Relaxed structures: Fd-3m C(100) on P-3m1 La2O3(01-11)

9 cells of C(100) on 2 of La2O3(01-11), with [011] along [1-213]; the film is strained by +0.8% and −4.9% in the plane and +0.6% along its normal. The learned potential PET-MAD placed the film on the substrate, for up to three pairs of terminations. DFT then relaxed up to 6 Å on each side of the interface, with the rest of the substrate held and the rest of the film rigid, and the same atoms of each slab alone.

The interface (C144H18La28O42), relaxed in r2SCAN+rVV10:
232
Lattice="-1.9621 6.9629 0 -7.8482 0 0 0 0 50.4" pbc="T T F"
O -5.888 5.966 7.381
O -1.964 5.966 7.381
La -7.853 4.836 7.966
La -3.929 4.836 7.966
O -5.881 2.831 8.391
O -1.957 2.831 8.391
La -7.85 1.047 8.525
La -3.926 1.047 8.525
O -7.848 6.905 9.171
O -3.924 6.905 9.171
O -7.847 4.345 10.24
O -3.923 4.345 10.24
La -5.887 3.181 10.862
La -1.963 3.181 10.862
O -7.85 1.306 11.071
O -3.925 1.306 11.071
La -7.848 6.434 11.453
La -3.924 6.434 11.453
O -5.884 5.313 12.095
O -1.96 5.313 12.095
O -5.886 2.653 13.189
O -1.962 2.653 13.189
La -7.848 1.525 13.857
La -3.924 1.525 13.857
O -7.848 6.634 14.118
O -3.924 6.634 14.118
La -5.886 4.781 14.379
La -1.962 4.781 14.379
O -7.848 3.653 15.046
O -3.924 3.653 15.046
O -7.848 0.994 16.155
O -3.924 0.994 16.155
La -7.848 6.83 16.823
La -3.924 6.83 16.823
O -5.886 4.976 17.084
O -1.962 4.976 17.084
La -7.848 3.122 17.345
La -3.924 3.122 17.345
O -5.886 1.995 18.012
O -1.962 1.995 18.012
O -7.848 6.298 19.121
O -3.924 6.298 19.121
La -5.886 5.171 19.789
La -1.962 5.171 19.789
O -7.848 3.317 20.05
O -3.924 3.317 20.05
La -5.886 1.463 20.311
La -1.962 1.463 20.311
O -7.848 0.336 20.979
O -3.924 0.336 20.979
O -1.929 4.537 22.083
O -5.904 4.598 22.101
La -3.954 3.474 22.83
La -7.838 3.473 22.872
O -5.941 1.637 23.005
La -9.723 6.751 23.246
O -1.995 1.691 23.32
La -5.898 6.743 23.287
O -3.87 5.614 23.838
O -7.818 5.566 23.97
O -4.115 3.025 25.234
O -7.886 3.12 25.377
O -7.743 0.057 25.679
La -2.09 1.791 25.824
O -5.763 6.836 25.794
La -3.712 5.34 26.134
La -6.125 1.925 26.169
La -7.765 5.4 26.335
O -2.513 3.542 27.384
O -5.519 4.459 27.469
C -2.406 3.186 28.61
C -7.903 4.012 28.561
C -3.247 6.036 28.619
C -1.729 0.642 28.704
C -7.17 1.346 28.727
C -5.53 4.742 28.694
C -8.661 6.757 28.655
C -4.711 1.966 28.764
C -4.315 0.623 28.88
C -3.603 2.802 29.446
C -1.211 3.611 29.406
C -4.337 5.266 29.44
C -2.983 0.557 29.547
C -0.596 1.259 29.534
C -6.057 2.005 29.518
C -6.757 4.391 29.451
C -1.945 6.062 29.458
C -7.402 6.801 29.514
C -3.979 4.024 30.33
C -1.596 4.835 30.315
C -0.909 2.457 30.385
C -6.376 3.216 30.372
C -7.064 5.592 30.369
C -4.7 6.341 30.435
C -0.286 0.157 30.492
C -5.738 0.929 30.526
C -3.255 1.723 30.464
C -2.779 4.423 31.241
C -4.511 1.329 31.337
C -2.098 2.106 31.318
C -7.577 2.856 31.281
C -5.179 3.633 31.256
C -8.252 5.194 31.256
C -5.868 5.954 31.299
C -3.459 6.723 31.32
C -6.937 0.538 31.361
C -4.204 0.155 32.214
C -1.803 0.928 32.213
C -7.257 1.71 32.22
C -4.849 2.488 32.204
C -2.452 3.267 32.188
C -7.913 4.03 32.174
C -5.519 4.792 32.184
C -3.121 5.564 32.192
C -8.567 6.335 32.212
C -3.005 0.545 33.091
C -0.607 1.319 33.091
C -6.057 2.093 33.091
C -3.659 2.866 33.091
C -1.261 3.64 33.091
C -6.711 4.413 33.091
C -4.313 5.187 33.091
C -1.915 5.961 33.091
C -7.365 6.734 33.091
C -0.28 0.158 33.988
C -5.73 0.932 33.988
C -3.332 1.706 33.988
C -0.934 2.479 33.988
C -6.384 3.253 33.988
C -3.986 4.027 33.988
C -1.588 4.8 33.988
C -7.038 5.574 33.988
C -4.64 6.348 33.988
C -6.929 0.545 34.88
C -4.531 1.319 34.88
C -2.133 2.093 34.88
C -7.583 2.866 34.88
C -5.185 3.64 34.88
C -2.787 4.413 34.88
C -8.237 5.187 34.88
C -5.839 5.961 34.88
C -3.441 6.734 34.88
C -4.204 0.158 35.778
C -1.806 0.932 35.778
C -7.256 1.706 35.778
C -4.858 2.479 35.778
C -2.46 3.253 35.778
C -7.91 4.027 35.778
C -5.512 4.8 35.778
C -3.114 5.574 35.778
C -8.564 6.348 35.778
C -3.005 0.545 36.67
C -0.607 1.319 36.67
C -6.057 2.093 36.67
C -3.659 2.866 36.67
C -1.261 3.64 36.67
C -6.711 4.413 36.67
C -4.313 5.187 36.67
C -1.915 5.961 36.67
C -7.365 6.734 36.67
C -0.28 0.158 37.568
C -5.73 0.932 37.568
C -3.332 1.706 37.568
C -0.934 2.479 37.568
C -6.384 3.253 37.568
C -3.986 4.027 37.568
C -1.588 4.8 37.568
C -7.038 5.574 37.568
C -4.64 6.348 37.568
C -6.93 0.545 38.456
C -4.532 1.319 38.456
C -2.133 2.092 38.456
C -7.584 2.866 38.456
C -5.186 3.64 38.456
C -2.788 4.413 38.456
C -8.238 5.187 38.456
C -5.84 5.961 38.456
C -3.441 6.734 38.456
C -4.204 0.158 39.353
C -1.806 0.932 39.353
C -7.256 1.706 39.353
C -4.858 2.479 39.353
C -2.46 3.253 39.353
C -7.91 4.027 39.353
C -5.512 4.8 39.353
C -3.114 5.574 39.353
C -8.564 6.348 39.353
C -3.004 0.544 40.237
C -0.606 1.317 40.237
C -6.056 2.091 40.237
C -3.658 2.865 40.237
C -1.26 3.638 40.237
C -6.71 4.412 40.237
C -4.312 5.186 40.237
C -1.914 5.959 40.237
C -7.364 6.733 40.237
C -0.283 0.155 41.145
C -5.734 0.929 41.145
C -3.336 1.702 41.145
C -0.937 2.476 41.145
C -6.388 3.25 41.145
C -3.99 4.024 41.145
C -1.591 4.797 41.145
C -7.042 5.571 41.145
C -4.644 6.344 41.145
C -6.966 0.672 41.98
C -4.567 1.445 41.98
C -2.169 2.219 41.98
C -7.62 2.993 41.98
C -5.221 3.766 41.98
C -2.824 4.54 41.98
C -8.274 5.313 41.98
C -5.875 6.087 41.98
C -3.477 6.861 41.98
H -4.289 0.081 42.184
H -1.891 0.855 42.184
H -7.341 1.628 42.184
H -4.943 2.402 42.184
H -2.545 3.176 42.184
H -7.995 3.95 42.184
H -5.597 4.723 42.184
H -3.199 5.497 42.184
H -8.649 6.27 42.184
H -6.824 0.396 43.031
H -4.426 1.17 43.031
H -2.027 1.944 43.031
H -7.478 2.717 43.031
H -5.079 3.491 43.031
H -2.682 4.265 43.031
H -8.132 5.038 43.031
H -5.734 5.812 43.031
H -3.336 6.586 43.031

The strained slab of Fd-3m C(100) alone (C144H18), relaxed in r2SCAN+rVV10:
162
Lattice="-1.9621 6.9629 0 -7.8482 0 0 0 0 28" pbc="T T F"
C -4.981 2.625 6.761
C -2.608 3.463 6.755
C -8.066 4.244 6.766
C -1.765 0.484 6.97
C -7.188 1.242 6.96
C -5.753 5.353 6.982
C -3.325 6.121 6.991
C -6.138 6.679 6.977
C -8.768 6.878 6.992
C -6.069 2.082 7.607
C -3.738 2.89 7.568
C -1.355 3.664 7.564
C -6.867 4.49 7.603
C -3.086 0.513 7.683
C -0.673 1.285 7.67
C -4.416 5.319 7.676
C -2.006 6.085 7.693
C -7.453 6.776 7.696
C -3.403 1.738 8.526
C -1.018 2.506 8.507
C -6.468 3.303 8.496
C -4.076 4.101 8.513
C -1.69 4.864 8.533
C -5.726 0.989 8.62
C -7.211 5.604 8.624
C -0.354 0.211 8.707
C -4.736 6.395 8.709
C -2.207 2.128 9.429
C -7.668 2.899 9.414
C -5.271 3.682 9.418
C -2.882 4.46 9.43
C -6.98 0.598 9.513
C -4.575 1.373 9.477
C -8.361 5.215 9.479
C -5.953 5.998 9.511
C -3.525 6.783 9.544
C -2.542 3.294 10.338
C -4.289 0.206 10.389
C -1.892 0.986 10.387
C -7.328 1.761 10.369
C -4.93 2.531 10.356
C -8.002 4.054 10.354
C -5.605 4.833 10.367
C -3.197 5.612 10.384
C -8.648 6.388 10.389
C -3.089 0.59 11.26
C -0.691 1.364 11.26
C -6.141 2.138 11.26
C -3.743 2.911 11.26
C -1.345 3.685 11.26
C -6.795 4.458 11.26
C -4.397 5.232 11.26
C -1.999 6.006 11.26
C -7.449 6.779 11.26
C -0.364 0.203 12.158
C -5.814 0.977 12.158
C -3.416 1.751 12.158
C -1.018 2.524 12.158
C -6.468 3.298 12.158
C -4.07 4.072 12.158
C -1.672 4.845 12.158
C -7.122 5.619 12.158
C -4.724 6.393 12.158
C -7.013 0.59 13.05
C -4.615 1.364 13.05
C -2.217 2.138 13.05
C -7.667 2.911 13.05
C -5.269 3.685 13.05
C -2.871 4.458 13.05
C -8.321 5.232 13.05
C -5.923 6.006 13.05
C -3.525 6.779 13.05
C -4.288 0.203 13.947
C -1.89 0.977 13.947
C -7.34 1.751 13.947
C -4.942 2.524 13.947
C -2.544 3.298 13.947
C -7.994 4.072 13.947
C -5.596 4.845 13.947
C -3.198 5.619 13.947
C -8.648 6.393 13.947
C -3.089 0.59 14.839
C -0.691 1.364 14.839
C -6.141 2.138 14.839
C -3.743 2.911 14.839
C -1.345 3.685 14.839
C -6.795 4.458 14.839
C -4.397 5.232 14.839
C -1.999 6.006 14.839
C -7.449 6.779 14.839
C -0.364 0.203 15.737
C -5.814 0.977 15.737
C -3.416 1.751 15.737
C -1.018 2.524 15.737
C -6.468 3.298 15.737
C -4.07 4.072 15.737
C -1.672 4.845 15.737
C -7.122 5.619 15.737
C -4.724 6.393 15.737
C -7.013 0.59 16.625
C -4.615 1.364 16.625
C -2.217 2.137 16.625
C -7.668 2.911 16.625
C -5.269 3.684 16.625
C -2.871 4.458 16.625
C -8.322 5.232 16.625
C -5.923 6.005 16.625
C -3.525 6.779 16.625
C -4.288 0.203 17.522
C -1.89 0.977 17.522
C -7.34 1.751 17.522
C -4.942 2.524 17.522
C -2.544 3.298 17.522
C -7.994 4.072 17.522
C -5.596 4.845 17.522
C -3.198 5.619 17.522
C -8.648 6.393 17.522
C -3.088 0.589 18.407
C -0.69 1.362 18.407
C -6.14 2.136 18.407
C -3.742 2.91 18.407
C -1.344 3.683 18.407
C -6.794 4.457 18.407
C -4.396 5.231 18.407
C -1.998 6.004 18.407
C -7.448 6.778 18.407
C -0.367 0.2 19.314
C -5.817 0.974 19.314
C -3.419 1.747 19.314
C -1.021 2.521 19.314
C -6.471 3.295 19.314
C -4.073 4.068 19.314
C -1.675 4.842 19.314
C -7.125 5.616 19.314
C -4.727 6.389 19.314
C -7.049 0.717 20.149
C -4.651 1.49 20.149
C -2.253 2.264 20.149
C -7.703 3.037 20.149
C -5.305 3.811 20.149
C -2.907 4.585 20.149
C -8.357 5.358 20.149
C -5.959 6.132 20.149
C -3.561 6.906 20.149
H -4.373 0.126 20.354
H -1.975 0.9 20.354
H -7.425 1.673 20.354
H -5.027 2.447 20.354
H -2.629 3.221 20.354
H -8.079 3.994 20.354
H -5.681 4.768 20.354
H -3.283 5.542 20.354
H -8.733 6.315 20.354
H -6.907 0.441 21.201
H -4.509 1.215 21.201
H -2.111 1.989 21.201
H -7.561 2.762 21.201
H -5.163 3.536 21.201
H -2.765 4.31 21.201
H -8.216 5.083 21.201
H -5.817 5.857 21.201
H -3.419 6.631 21.201
